Relaxed surfaces of Sr2CuO2Cl2 (I4/mmm)

Miller indices refer to the conventional cell with roughly a = 4.0 Å, c = 15.8 Å. A slab's termination, or an adsorbate's site, needn't be the most stable one. Unless it was free, the lattice is the bulk crystal's, which may come from another functional.

A (001) slab (8 Cl, 4 Cu, 8 O and 8 Sr atoms), relaxed in r2SCAN:
28
Lattice="5.5979 0 0 0 5.5979 0 0 0 29.0576" pbc="T T F"
Cl 0 0 7.659
Cl 2.799 2.799 7.659
Sr 2.799 0 8.907
Sr 0 2.799 8.907
Cu 0 0 10.572
O 1.399 1.399 10.582
O 4.198 1.399 10.582
Cu 2.799 2.799 10.572
O 1.399 4.198 10.582
O 4.198 4.198 10.582
Sr 2.799 0 12.27
Sr 0 2.799 12.27
Cl 0 0 13.461
Cl 2.799 2.799 13.461
Cl 2.799 0 15.597
Cl 0 2.799 15.597
Sr 0 0 16.787
Sr 2.799 2.799 16.787
Cu 2.799 0 18.486
O 1.399 1.399 18.475
O 4.198 1.399 18.475
Cu 0 2.799 18.486
O 1.399 4.198 18.475
O 4.198 4.198 18.475
Sr 0 0 20.151
Sr 2.799 2.799 20.151
Cl 2.799 0 21.399
Cl 0 2.799 21.399
